Relaxed structures from a DFT study of the bcc Mo(110) / 10.7 O atoms per nm² / bcc Mo(110) junction

They can include metastable forms and reference structures, such as a clean host or a free molecule. Learned potentials proposed many of the starting structures, and made any amorphous part.

The stack (Mo80O6), relaxed in r2SCAN under constraints:
86
Lattice="7.7178 0 0 2.5726 7.2764 0 0 0 35" pbc="T T F"
Mo 3.859 0 6.5
Mo 1.286 0.91 6.5
Mo 6.432 1.819 6.5
Mo 3.859 2.729 6.5
Mo 1.286 3.638 6.5
Mo 6.432 4.548 6.5
Mo 3.859 5.457 6.5
Mo 9.004 6.367 6.5
Mo 0 0 8.728
Mo 5.145 0.91 8.728
Mo 2.573 1.819 8.728
Mo 7.718 2.729 8.728
Mo 5.145 3.638 8.728
Mo 2.573 4.548 8.728
Mo 7.718 5.457 8.728
Mo 5.145 6.367 8.728
Mo 1.287 0.912 10.957
Mo 6.432 1.821 10.953
Mo 3.866 2.722 10.956
Mo 9.004 3.646 10.959
Mo 6.433 4.54 10.959
Mo 3.854 5.464 10.956
Mo 9.004 6.366 10.953
Mo 6.431 7.274 10.958
Mo 7.718 0.018 13.182
Mo 5.145 0.889 13.183
Mo 2.578 1.846 13.186
Mo 7.706 2.717 13.209
Mo 5.15 3.676 13.18
Mo 2.567 4.509 13.177
Mo 7.728 5.468 13.21
Mo 5.14 6.339 13.186
Mo 3.807 0.028 15.314
Mo 1.342 0.884 15.312
Mo 6.348 1.886 15.376
Mo 4.002 2.743 15.38
Mo 3.719 5.447 15.386
Mo 9.096 6.297 15.378
Mo 8.869 3.686 15.492
Mo 6.573 4.498 15.497
O 6.453 0.455 16.895
O 3.824 1.325 16.935
O 1.366 2.206 16.935
O 6.399 5.987 16.937
O 3.935 6.865 16.935
O 3.879 4.097 16.98
Mo 7.73 2.862 18.371
Mo 7.732 5.299 18.376
Mo 5.216 1.021 18.494
Mo 5.199 3.518 18.495
Mo 2.544 4.645 18.493
Mo 2.532 7.136 18.489
Mo 2.601 1.746 18.558
Mo 5.146 6.412 18.56
Mo 1.269 0.899 20.686
Mo 6.484 1.795 20.693
Mo 3.852 2.72 20.688
Mo 1.313 3.63 20.661
Mo 6.429 4.524 20.662
Mo 3.89 5.436 20.689
Mo 8.976 6.359 20.696
Mo 6.473 7.256 20.686
Mo 5.152 0.902 22.916
Mo 2.585 1.804 22.913
Mo 7.722 2.716 22.912
Mo 5.162 3.623 22.918
Mo 2.582 4.531 22.917
Mo 7.74 5.44 22.912
Mo 5.159 6.351 22.914
Mo 2.592 7.254 22.915
Mo 1.299 0.894 25.143
Mo 6.445 1.803 25.143
Mo 3.872 2.713 25.143
Mo 1.299 3.622 25.143
Mo 6.445 4.532 25.143
Mo 3.872 5.441 25.143
Mo 9.017 6.351 25.143
Mo 6.445 7.261 25.143
Mo 5.158 0.894 27.371
Mo 2.586 1.803 27.371
Mo 7.731 2.713 27.371
Mo 5.158 3.622 27.371
Mo 2.586 4.532 27.371
Mo 7.731 5.441 27.371
Mo 5.158 6.351 27.371
Mo 2.586 7.261 27.371

The stack (Mo80O6), relaxed in r2SCAN under constraints:
86
Lattice="7.7178 0 0 2.5726 7.2764 0 0 0 35" pbc="T T F"
Mo 3.859 0 6.5
Mo 1.286 0.91 6.5
Mo 6.432 1.819 6.5
Mo 3.859 2.729 6.5
Mo 1.286 3.638 6.5
Mo 6.432 4.548 6.5
Mo 3.859 5.457 6.5
Mo 9.004 6.367 6.5
Mo 0 0 8.728
Mo 5.145 0.91 8.728
Mo 2.573 1.819 8.728
Mo 7.718 2.729 8.728
Mo 5.145 3.638 8.728
Mo 2.573 4.548 8.728
Mo 7.718 5.457 8.728
Mo 5.145 6.367 8.728
Mo 3.874 2.727 10.946
Mo 6.449 4.552 10.949
Mo 3.862 0 10.951
Mo 1.293 0.914 10.954
Mo 6.431 1.825 10.957
Mo 9.003 3.646 10.957
Mo 3.863 5.458 10.957
Mo 9.009 6.372 10.961
Mo 5.17 0.876 13.208
Mo 2.569 1.806 13.168
Mo 7.723 2.712 13.205
Mo 5.151 3.638 13.212
Mo 2.565 4.521 13.168
Mo 7.716 5.445 13.221
Mo 5.158 6.334 13.181
Mo 2.568 7.261 13.191
Mo 1.343 0.872 15.322
Mo 3.978 2.756 15.305
Mo 6.453 7.267 15.338
Mo 6.437 1.796 15.394
Mo 1.321 3.593 15.396
Mo 3.894 5.433 15.372
Mo 9.137 6.18 15.513
Mo 6.696 4.435 15.582
O 4.605 1.397 16.737
O 4.682 6.841 16.72
O 7.197 0.47 16.799
O 4.541 4.121 16.843
O 7.233 6.068 16.826
O 2.003 2.234 16.854
Mo 8.432 2.851 18.38
Mo 8.409 5.293 18.387
Mo 3.269 7.148 18.43
Mo 5.92 1.012 18.451
Mo 3.311 1.756 18.483
Mo 5.863 3.538 18.455
Mo 3.267 4.652 18.452
Mo 5.852 6.407 18.504
Mo 1.969 0.894 20.625
Mo 7.167 1.797 20.628
Mo 4.54 2.715 20.635
Mo 2.008 3.615 20.618
Mo 7.118 4.53 20.628
Mo 4.578 5.438 20.641
Mo 9.675 6.353 20.631
Mo 7.162 7.26 20.633
Mo 5.852 0.901 22.863
Mo 3.284 1.803 22.863
Mo 8.423 2.715 22.862
Mo 5.858 3.623 22.869
Mo 3.279 4.535 22.866
Mo 8.433 5.439 22.86
Mo 5.856 6.356 22.867
Mo 3.286 7.257 22.86
Mo 1.995 0.893 25.092
Mo 7.14 1.802 25.092
Mo 4.568 2.712 25.092
Mo 1.995 3.621 25.092
Mo 7.14 4.531 25.092
Mo 4.568 5.44 25.092
Mo 9.713 6.35 25.092
Mo 7.14 7.26 25.092
Mo 5.854 0.893 27.32
Mo 3.281 1.802 27.32
Mo 8.426 2.712 27.32
Mo 5.854 3.621 27.32
Mo 3.281 4.531 27.32
Mo 8.426 5.44 27.32
Mo 5.854 6.35 27.32
Mo 3.281 7.26 27.32

The stack (Mo80O6), relaxed in r2SCAN under constraints:
86
Lattice="7.7178 0 0 2.5726 7.2764 0 0 0 35" pbc="T T F"
Mo 3.859 0 6.5
Mo 1.286 0.91 6.5
Mo 6.432 1.819 6.5
Mo 3.859 2.729 6.5
Mo 1.286 3.638 6.5
Mo 6.432 4.548 6.5
Mo 3.859 5.457 6.5
Mo 9.004 6.367 6.5
Mo 0 0 8.728
Mo 5.145 0.91 8.728
Mo 2.573 1.819 8.728
Mo 7.718 2.729 8.728
Mo 5.145 3.638 8.728
Mo 2.573 4.548 8.728
Mo 7.718 5.457 8.728
Mo 5.145 6.367 8.728
Mo 1.29 3.636 10.949
Mo 6.439 4.557 10.949
Mo 3.865 5.455 10.946
Mo 3.863 0.005 10.952
Mo 1.295 0.912 10.951
Mo 6.435 1.824 10.957
Mo 3.866 2.731 10.956
Mo 9.003 6.371 10.956
Mo 5.165 0.885 13.196
Mo 2.583 1.791 13.202
Mo 7.708 2.721 13.186
Mo 5.158 3.624 13.196
Mo 2.565 4.537 13.179
Mo 7.705 5.427 13.198
Mo 5.174 6.34 13.189
Mo 2.576 7.245 13.167
Mo 1.334 0.898 15.349
Mo 3.962 2.674 15.287
Mo 4.038 5.415 15.306
Mo 6.503 1.793 15.357
Mo 1.287 3.64 15.44
Mo 9.022 6.299 15.364
Mo 6.522 7.061 15.518
Mo 6.608 4.419 15.73
O 7.272 0.434 16.715
O 4.63 1.35 16.721
O 2.273 5.062 16.702
O 2.106 2.28 16.777
O 4.614 4.03 16.759
O 4.633 6.826 16.767
Mo 8.371 5.274 18.19
Mo 5.917 0.816 18.372
Mo 8.43 2.689 18.369
Mo 5.927 3.534 18.41
Mo 5.917 6.231 18.426
Mo 3.353 1.72 18.461
Mo 3.349 4.488 18.464
Mo 3.307 7.204 18.482
Mo 2.011 3.557 20.542
Mo 2.021 0.82 20.58
Mo 7.163 1.723 20.587
Mo 4.596 2.61 20.589
Mo 7.167 4.441 20.598
Mo 4.6 5.353 20.591
Mo 9.731 6.275 20.569
Mo 7.184 7.147 20.559
Mo 5.89 0.811 22.811
Mo 3.316 1.723 22.804
Mo 8.462 2.628 22.816
Mo 5.889 3.544 22.816
Mo 3.316 4.452 22.813
Mo 8.46 5.355 22.809
Mo 5.889 6.276 22.819
Mo 3.312 7.176 22.81
Mo 2.027 0.809 25.041
Mo 7.172 1.719 25.041
Mo 4.6 2.628 25.041
Mo 2.027 3.538 25.041
Mo 7.172 4.447 25.041
Mo 4.6 5.357 25.041
Mo 9.745 6.267 25.041
Mo 7.172 7.176 25.041
Mo 5.886 0.809 27.268
Mo 3.313 1.719 27.268
Mo 8.458 2.628 27.268
Mo 5.886 3.538 27.268
Mo 3.313 4.447 27.268
Mo 8.458 5.357 27.268
Mo 5.886 6.267 27.268
Mo 3.313 7.176 27.268

The stack (Mo79O6), relaxed in r2SCAN under constraints:
85
Lattice="7.7178 0 0 2.5726 7.2764 0 0 0 35" pbc="T T F"
Mo 3.859 0 6.5
Mo 1.286 0.91 6.5
Mo 6.432 1.819 6.5
Mo 3.859 2.729 6.5
Mo 1.286 3.638 6.5
Mo 6.432 4.548 6.5
Mo 3.859 5.457 6.5
Mo 9.004 6.367 6.5
Mo 0 0 8.728
Mo 5.145 0.91 8.728
Mo 2.573 1.819 8.728
Mo 7.718 2.729 8.728
Mo 5.145 3.638 8.728
Mo 2.573 4.548 8.728
Mo 7.718 5.457 8.728
Mo 5.145 6.367 8.728
Mo 3.864 0.002 10.942
Mo 8.998 3.636 10.945
Mo 3.866 5.461 10.942
Mo 1.297 0.914 10.964
Mo 6.432 1.819 10.95
Mo 3.862 2.733 10.956
Mo 6.424 4.548 10.965
Mo 9.011 6.364 10.95
Mo 5.127 0.921 13.183
Mo 2.579 1.777 13.2
Mo 7.699 2.714 13.181
Mo 5.175 3.613 13.211
Mo 2.598 4.515 13.2
Mo 7.726 5.474 13.17
Mo 5.161 6.363 13.199
Mo 10.283 7.263 13.158
Mo 1.3 3.612 15.247
Mo 3.913 5.445 15.276
Mo 1.288 0.842 15.375
Mo 6.442 1.635 15.433
Mo 6.514 4.591 15.432
Mo 9.064 6.343 15.363
Mo 6.605 7.214 15.476
O 2.204 4.912 16.637
O 4.731 1.526 16.728
O 1.936 2.354 16.681
O 7.042 3.089 16.788
O 4.858 4.546 16.912
O 2.42 0.013 16.995
Mo 5.743 0.49 18.238
Mo 3.199 1.642 18.249
Mo 8.41 5.337 18.158
Mo 8.294 2.352 18.275
Mo 5.839 5.934 18.27
Mo 3.194 7.158 18.278
Mo 5.76 3.35 18.41
Mo 3.249 4.242 18.381
Mo 1.925 0.583 20.479
Mo 7.023 1.487 20.524
Mo 4.488 2.394 20.517
Mo 1.888 3.323 20.476
Mo 7.072 4.204 20.473
Mo 4.465 5.147 20.505
Mo 9.637 6.041 20.48
Mo 7.042 6.958 20.477
Mo 5.782 0.575 22.719
Mo 3.201 1.493 22.731
Mo 8.352 2.395 22.716
Mo 5.772 3.318 22.732
Mo 3.203 4.22 22.73
Mo 8.353 5.132 22.73
Mo 5.786 6.037 22.73
Mo 3.205 6.948 22.732
Mo 1.915 0.577 24.954
Mo 7.06 1.487 24.954
Mo 4.488 2.396 24.954
Mo 1.915 3.306 24.954
Mo 7.06 4.215 24.954
Mo 4.488 5.125 24.954
Mo 9.633 6.035 24.954
Mo 7.06 6.944 24.954
Mo 5.774 0.577 27.182
Mo 3.201 1.487 27.182
Mo 8.347 2.396 27.182
Mo 5.774 3.306 27.182
Mo 3.201 4.215 27.182
Mo 8.347 5.125 27.182
Mo 5.774 6.035 27.182
Mo 3.201 6.944 27.182

The stack (Mo79O6), relaxed in r2SCAN under constraints:
85
Lattice="7.7178 0 0 2.5726 7.2764 0 0 0 35" pbc="T T F"
Mo 3.859 0 6.5
Mo 1.286 0.91 6.5
Mo 6.432 1.819 6.5
Mo 3.859 2.729 6.5
Mo 1.286 3.638 6.5
Mo 6.432 4.548 6.5
Mo 3.859 5.457 6.5
Mo 9.004 6.367 6.5
Mo 0 0 8.728
Mo 5.145 0.91 8.728
Mo 2.573 1.819 8.728
Mo 7.718 2.729 8.728
Mo 5.145 3.638 8.728
Mo 2.573 4.548 8.728
Mo 7.718 5.457 8.728
Mo 5.145 6.367 8.728
Mo 3.862 0.005 10.95
Mo 1.294 0.908 10.963
Mo 6.431 1.827 10.951
Mo 3.863 2.728 10.966
Mo 9.002 3.652 10.95
Mo 6.432 4.553 10.952
Mo 3.865 5.465 10.952
Mo 9.015 6.37 10.952
Mo 7.699 0.016 13.205
Mo 5.154 0.916 13.203
Mo 2.534 1.821 13.158
Mo 7.717 2.728 13.165
Mo 5.117 3.657 13.206
Mo 2.583 4.538 13.209
Mo 7.694 5.481 13.177
Mo 5.148 6.374 13.202
Mo 8.988 3.684 15.272
Mo 6.477 4.577 15.301
Mo 3.851 0.215 15.402
Mo 1.254 0.824 15.442
Mo 6.427 1.976 15.434
Mo 3.805 2.686 15.407
Mo 9.068 6.267 15.412
Mo 3.921 5.671 15.524
O 5.649 0.347 16.687
O 8.088 4.88 16.771
O 2.552 3.422 16.895
O 7.961 1.86 16.953
O 5.164 2.688 17.002
O 5.432 5.245 17.046
Mo 7.262 0.271 18.205
Mo 1.953 1.968 18.25
Mo 4.517 1.176 18.307
Mo 2.025 4.924 18.251
Mo 4.575 6.676 18.32
Mo 4.53 3.946 18.436
Mo 7.142 5.779 18.406
Mo 3.222 0.319 20.524
Mo 0.639 1.254 20.5
Mo 5.809 2.11 20.482
Mo 3.21 3.047 20.501
Mo 8.404 3.946 20.471
Mo 5.828 4.848 20.482
Mo 3.238 5.806 20.512
Mo 8.391 6.696 20.483
Mo 7.094 0.334 22.741
Mo 4.527 1.246 22.719
Mo 1.944 2.152 22.732
Mo 7.092 3.065 22.726
Mo 4.51 3.969 22.737
Mo 1.936 4.88 22.718
Mo 7.095 5.793 22.74
Mo 4.522 6.697 22.732
Mo 3.231 0.331 24.955
Mo 0.658 1.241 24.955
Mo 5.803 2.15 24.955
Mo 3.231 3.06 24.955
Mo 8.376 3.969 24.955
Mo 5.803 4.879 24.955
Mo 3.231 5.788 24.955
Mo 8.376 6.698 24.955
Mo 7.09 0.331 27.183
Mo 4.517 1.241 27.183
Mo 1.944 2.15 27.183
Mo 7.09 3.06 27.183
Mo 4.517 3.969 27.183
Mo 1.944 4.879 27.183
Mo 7.09 5.788 27.183
Mo 4.517 6.698 27.183

The stack (Mo80O6), relaxed in r2SCAN under constraints:
86
Lattice="7.7178 0 0 2.5726 7.2764 0 0 0 35" pbc="T T F"
Mo 3.859 0 6.5
Mo 1.286 0.91 6.5
Mo 6.432 1.819 6.5
Mo 3.859 2.729 6.5
Mo 1.286 3.638 6.5
Mo 6.432 4.548 6.5
Mo 3.859 5.457 6.5
Mo 9.004 6.367 6.5
Mo 0 0 8.728
Mo 5.145 0.91 8.728
Mo 2.573 1.819 8.728
Mo 7.718 2.729 8.728
Mo 5.145 3.638 8.728
Mo 2.573 4.548 8.728
Mo 7.718 5.457 8.728
Mo 5.145 6.367 8.728
Mo 3.857 0 10.954
Mo 1.287 0.906 10.953
Mo 6.431 1.821 10.959
Mo 3.858 2.725 10.959
Mo 9.002 3.639 10.954
Mo 6.432 4.545 10.953
Mo 3.858 5.459 10.959
Mo 9.003 6.364 10.959
Mo 7.693 0.005 13.209
Mo 5.173 0.906 13.205
Mo 2.554 1.81 13.171
Mo 7.741 2.736 13.172
Mo 5.121 3.643 13.209
Mo 2.6 4.544 13.205
Mo 7.699 5.449 13.171
Mo 5.169 6.374 13.172
Mo 3.845 0.053 15.35
Mo 1.298 0.841 15.359
Mo 6.489 1.944 15.412
Mo 3.793 2.597 15.396
Mo 8.99 3.691 15.35
Mo 6.444 4.479 15.359
Mo 3.916 5.582 15.412
Mo 8.938 6.235 15.396
O 7.695 1.316 16.97
O 5.122 2.225 16.964
O 2.552 3.139 16.969
O 5.122 4.955 16.97
O 2.549 5.864 16.964
O 7.697 6.777 16.969
Mo 5.024 0.854 18.54
Mo 5.302 3.603 18.526
Mo 2.451 4.492 18.54
Mo 2.73 7.241 18.526
Mo 2.648 1.743 18.579
Mo 7.675 2.724 18.572
Mo 7.793 5.382 18.579
Mo 5.103 6.362 18.572
Mo 6.451 1.753 20.727
Mo 3.885 2.712 20.73
Mo 3.879 5.391 20.727
Mo 9.031 6.35 20.73
Mo 1.321 0.887 20.76
Mo 1.296 3.58 20.762
Mo 6.466 4.526 20.76
Mo 6.442 7.218 20.762
Mo 5.164 0.867 22.977
Mo 2.595 1.775 22.981
Mo 7.737 2.689 22.982
Mo 5.169 3.596 22.976
Mo 2.591 4.506 22.976
Mo 7.74 5.413 22.981
Mo 5.164 6.327 22.982
Mo 2.596 7.234 22.976
Mo 1.308 0.868 25.207
Mo 6.453 1.778 25.207
Mo 3.881 2.687 25.207
Mo 1.308 3.597 25.207
Mo 6.453 4.506 25.207
Mo 3.881 5.416 25.207
Mo 9.026 6.325 25.207
Mo 6.453 7.235 25.207
Mo 5.167 0.868 27.435
Mo 2.594 1.778 27.435
Mo 7.739 2.687 27.435
Mo 5.167 3.597 27.435
Mo 2.594 4.506 27.435
Mo 7.739 5.416 27.435
Mo 5.167 6.325 27.435
Mo 2.594 7.235 27.435

The stack (Mo78O6), relaxed in r2SCAN under constraints:
84
Lattice="7.7178 0 0 2.5726 7.2764 0 0 0 35" pbc="T T F"
Mo 3.859 0 6.5
Mo 1.286 0.91 6.5
Mo 6.432 1.819 6.5
Mo 3.859 2.729 6.5
Mo 1.286 3.638 6.5
Mo 6.432 4.548 6.5
Mo 3.859 5.457 6.5
Mo 9.004 6.367 6.5
Mo 0 0 8.728
Mo 5.145 0.91 8.728
Mo 2.573 1.819 8.728
Mo 7.718 2.729 8.728
Mo 5.145 3.638 8.728
Mo 2.573 4.548 8.728
Mo 7.718 5.457 8.728
Mo 5.145 6.367 8.728
Mo 9.011 6.359 10.95
Mo 3.857 0.006 10.953
Mo 1.293 0.914 10.965
Mo 6.426 1.821 10.954
Mo 3.851 2.74 10.955
Mo 9.002 3.638 10.954
Mo 6.424 4.544 10.967
Mo 3.858 5.46 10.952
Mo 5.118 0.949 13.145
Mo 7.695 0.009 13.161
Mo 2.536 1.836 13.208
Mo 7.729 2.744 13.199
Mo 5.138 3.681 13.207
Mo 2.581 4.535 13.208
Mo 7.716 5.481 13.16
Mo 5.126 6.36 13.199
Mo 3.875 0.177 15.308
Mo 1.218 0.879 15.342
Mo 6.261 1.86 15.309
Mo 6.485 4.602 15.339
Mo 8.996 6.38 15.366
Mo 9.04 3.817 15.479
Mo 3.679 5.489 15.49
O 5.509 0.392 16.737
O 5.843 5.943 16.747
O 2.7 1.088 16.781
O 7.881 1.921 16.755
O 5.79 3.274 16.776
O 3.104 3.791 16.751
Mo 7.258 0.428 18.114
Mo 2.169 5.113 18.14
Mo 7.456 6.023 18.112
Mo 2.226 2.463 18.199
Mo 7.383 3.383 18.155
Mo 4.652 4.177 18.198
Mo 4.635 6.895 18.156
Mo 3.427 0.568 20.321
Mo 0.846 1.502 20.327
Mo 6.033 2.413 20.321
Mo 3.45 3.301 20.33
Mo 6.015 5.158 20.326
Mo 8.587 4.248 20.376
Mo 3.417 6.05 20.375
Mo 8.567 6.982 20.354
Mo 7.284 0.606 22.58
Mo 4.713 1.516 22.569
Mo 2.14 2.422 22.581
Mo 7.278 3.331 22.561
Mo 4.715 4.244 22.581
Mo 2.143 5.149 22.58
Mo 7.286 6.065 22.581
Mo 4.72 6.978 22.56
Mo 3.427 0.606 24.8
Mo 0.854 1.515 24.8
Mo 5.999 2.425 24.8
Mo 3.427 3.334 24.8
Mo 8.572 4.244 24.8
Mo 5.999 5.153 24.8
Mo 3.427 6.063 24.8
Mo 8.572 6.973 24.8
Mo 7.286 0.606 27.028
Mo 4.713 1.515 27.028
Mo 2.141 2.425 27.028
Mo 7.286 3.334 27.028
Mo 4.713 4.244 27.028
Mo 2.141 5.153 27.028
Mo 7.286 6.063 27.028
Mo 4.713 6.973 27.028

The stack (Mo80O6), relaxed in r2SCAN under constraints:
86
Lattice="7.7178 0 0 2.5726 7.2764 0 0 0 35" pbc="T T F"
Mo 3.859 0 6.5
Mo 1.286 0.91 6.5
Mo 6.432 1.819 6.5
Mo 3.859 2.729 6.5
Mo 1.286 3.638 6.5
Mo 6.432 4.548 6.5
Mo 3.859 5.457 6.5
Mo 9.004 6.367 6.5
Mo 0 0 8.728
Mo 5.145 0.91 8.728
Mo 2.573 1.819 8.728
Mo 7.718 2.729 8.728
Mo 5.145 3.638 8.728
Mo 2.573 4.548 8.728
Mo 7.718 5.457 8.728
Mo 5.145 6.367 8.728
Mo 3.857 2.725 10.95
Mo 9.006 6.363 10.949
Mo 1.282 0.906 10.958
Mo 6.428 1.827 10.953
Mo 9 3.638 10.954
Mo 6.426 4.547 10.956
Mo 3.858 5.453 10.95
Mo 6.428 7.273 10.961
Mo 0.004 0 13.181
Mo 5.16 0.896 13.161
Mo 2.551 1.827 13.171
Mo 7.712 2.709 13.186
Mo 5.153 3.65 13.199
Mo 2.591 4.549 13.186
Mo 7.735 5.448 13.205
Mo 5.166 6.365 13.211
Mo 3.808 0.047 15.319
Mo 3.954 2.609 15.303
Mo 9.019 6.3 15.342
Mo 6.41 1.811 15.354
Mo 1.256 3.555 15.359
Mo 3.837 5.559 15.43
Mo 1.338 0.843 15.469
Mo 6.455 4.46 15.527
O 2.208 4.878 16.606
O 7.371 6.078 16.618
O 1.241 2.35 16.988
O 4.994 5.003 16.991
O 6.582 1.275 17.361
O 4.027 2.476 17.373
Mo 2.399 1.794 18.548
Mo 7.498 2.893 18.451
Mo 4.897 6.51 18.51
Mo 4.934 1.053 18.636
Mo 4.979 3.798 18.619
Mo 7.543 5.542 18.625
Mo 7.572 0.03 18.659
Mo 2.281 4.744 18.676
Mo 3.66 0.076 20.798
Mo 1.07 0.988 20.768
Mo 6.219 1.904 20.774
Mo 3.645 2.804 20.792
Mo 8.8 3.703 20.78
Mo 6.242 4.644 20.792
Mo 3.685 5.526 20.808
Mo 8.794 6.457 20.817
Mo 7.526 0.078 23.018
Mo 4.949 0.988 23.029
Mo 2.378 1.898 23.028
Mo 7.529 2.804 23.023
Mo 4.955 3.713 23.025
Mo 2.38 4.626 23.029
Mo 7.527 5.524 23.026
Mo 4.955 6.445 23.021
Mo 3.666 0.072 25.251
Mo 1.094 0.981 25.251
Mo 6.239 1.891 25.251
Mo 3.666 2.801 25.251
Mo 8.812 3.71 25.251
Mo 6.239 4.62 25.251
Mo 3.666 5.529 25.251
Mo 8.812 6.439 25.251
Mo 7.525 0.072 27.479
Mo 4.953 0.981 27.479
Mo 2.38 1.891 27.479
Mo 7.525 2.801 27.479
Mo 4.953 3.71 27.479
Mo 2.38 4.62 27.479
Mo 7.525 5.529 27.479
Mo 4.953 6.439 27.479

The stack (Mo79O6), relaxed in r2SCAN under constraints:
85
Lattice="7.7178 0 0 2.5726 7.2764 0 0 0 35" pbc="T T F"
Mo 3.859 0 6.5
Mo 1.286 0.91 6.5
Mo 6.432 1.819 6.5
Mo 3.859 2.729 6.5
Mo 1.286 3.638 6.5
Mo 6.432 4.548 6.5
Mo 3.859 5.457 6.5
Mo 9.004 6.367 6.5
Mo 0 0 8.728
Mo 5.145 0.91 8.728
Mo 2.573 1.819 8.728
Mo 7.718 2.729 8.728
Mo 5.145 3.638 8.728
Mo 2.573 4.548 8.728
Mo 7.718 5.457 8.728
Mo 5.145 6.367 8.728
Mo 1.277 0.9 10.947
Mo 8.994 6.358 10.94
Mo 6.436 1.824 10.955
Mo 3.863 2.72 10.955
Mo 9.004 3.642 10.954
Mo 6.43 4.547 10.965
Mo 3.861 5.456 10.961
Mo 6.436 7.273 10.953
Mo 5.183 0.877 13.199
Mo 2.58 1.829 13.151
Mo 7.714 2.729 13.18
Mo 5.161 3.62 13.236
Mo 2.57 4.551 13.164
Mo 7.724 5.444 13.209
Mo 5.175 6.349 13.204
Mo 10.282 7.274 13.198
Mo 3.958 0.063 15.299
Mo 1.172 0.922 15.272
Mo 3.825 2.661 15.268
Mo 1.325 3.622 15.4
Mo 3.812 5.493 15.39
Mo 6.443 1.757 15.504
Mo 6.584 4.423 15.504
Mo 9.077 6.206 15.547
O 4.631 6.972 16.685
O 4.71 1.56 16.813
O 7.031 6.045 16.806
O 2.532 2.886 17.017
O 4.81 4.438 16.957
Mo 2.881 7.057 17.835
Mo 8.416 2.612 18.015
Mo 5.719 3.057 18.154
Mo 3.074 4.48 18.21
Mo 8.267 5.181 18.186
O 6.815 1.386 18.317
Mo 5.542 6.043 18.326
Mo 3.154 1.405 18.397
Mo 1.78 0.523 20.404
Mo 6.945 1.381 20.365
Mo 4.325 2.325 20.403
Mo 1.782 3.261 20.415
Mo 6.94 4.156 20.361
Mo 4.358 5.069 20.446
Mo 9.483 5.977 20.43
Mo 6.952 6.859 20.456
Mo 5.663 0.532 22.634
Mo 3.078 1.419 22.648
Mo 8.221 2.329 22.625
Mo 5.673 3.241 22.639
Mo 3.087 4.147 22.645
Mo 8.234 5.053 22.649
Mo 5.669 5.975 22.636
Mo 3.083 6.875 22.638
Mo 1.796 0.508 24.865
Mo 6.941 1.418 24.865
Mo 4.368 2.328 24.865
Mo 1.796 3.237 24.865
Mo 6.941 4.147 24.865
Mo 4.368 5.056 24.865
Mo 9.514 5.966 24.865
Mo 6.941 6.875 24.865
Mo 5.655 0.508 27.093
Mo 3.082 1.418 27.093
Mo 8.227 2.328 27.093
Mo 5.655 3.237 27.093
Mo 3.082 4.147 27.093
Mo 8.227 5.056 27.093
Mo 5.655 5.966 27.093
Mo 3.082 6.875 27.093

The stack (Mo78O6), relaxed in r2SCAN under constraints:
84
Lattice="7.7178 0 0 2.5726 7.2764 0 0 0 35" pbc="T T F"
Mo 3.859 0 6.5
Mo 1.286 0.91 6.5
Mo 6.432 1.819 6.5
Mo 3.859 2.729 6.5
Mo 1.286 3.638 6.5
Mo 6.432 4.548 6.5
Mo 3.859 5.457 6.5
Mo 9.004 6.367 6.5
Mo 0 0 8.728
Mo 5.145 0.91 8.728
Mo 2.573 1.819 8.728
Mo 7.718 2.729 8.728
Mo 5.145 3.638 8.728
Mo 2.573 4.548 8.728
Mo 7.718 5.457 8.728
Mo 5.145 6.367 8.728
Mo 3.838 0.01 10.948
Mo 6.426 1.84 10.947
Mo 9.021 6.348 10.936
Mo 1.293 0.917 10.969
Mo 3.855 2.736 10.97
Mo 9.004 3.644 10.951
Mo 6.422 4.546 10.97
Mo 3.852 5.459 10.952
Mo 7.686 0.032 13.149
Mo 5.179 0.862 13.092
Mo 7.696 5.495 13.148
Mo 7.725 2.739 13.191
Mo 2.549 4.585 13.239
Mo 5.136 6.366 13.193
Mo 2.526 1.899 13.256
Mo 5.082 3.705 13.254
O 4.352 2.032 14.593
Mo 3.729 0.177 15.306
Mo 6.307 1.998 15.307
Mo 1.15 0.857 15.397
Mo 6.534 4.651 15.4
Mo 9.006 6.36 15.407
Mo 8.903 3.851 15.515
Mo 3.705 5.64 15.517
O 5.493 0.411 16.687
O 7.764 1.907 16.745
O 5.886 6.044 16.736
O 2.666 1.209 16.777
O 5.687 3.343 16.777
Mo 2.234 5.023 18.047
Mo 7.237 0.378 18.08
Mo 7.51 6.027 18.075
Mo 7.382 3.399 18.159
Mo 4.622 6.907 18.166
Mo 2.178 2.479 18.257
Mo 4.657 4.231 18.259
Mo 3.44 0.552 20.322
Mo 0.86 1.513 20.316
Mo 6.042 2.394 20.323
Mo 3.45 3.304 20.334
Mo 6.004 5.148 20.315
Mo 8.573 4.259 20.377
Mo 3.41 6.067 20.376
Mo 8.579 6.965 20.354
Mo 4.723 6.968 22.55
Mo 7.287 0.597 22.586
Mo 4.719 1.508 22.567
Mo 2.143 2.413 22.579
Mo 7.286 3.325 22.55
Mo 4.722 4.237 22.58
Mo 2.15 5.14 22.58
Mo 7.293 6.059 22.586
Mo 3.433 0.597 24.798
Mo 0.86 1.507 24.798
Mo 6.005 2.417 24.798
Mo 3.433 3.326 24.798
Mo 8.578 4.236 24.798
Mo 6.005 5.145 24.798
Mo 3.433 6.055 24.798
Mo 8.578 6.964 24.798
Mo 7.292 0.597 27.026
Mo 4.719 1.507 27.026
Mo 2.146 2.417 27.026
Mo 7.292 3.326 27.026
Mo 4.719 4.236 27.026
Mo 2.146 5.145 27.026
Mo 7.292 6.055 27.026
Mo 4.719 6.964 27.026
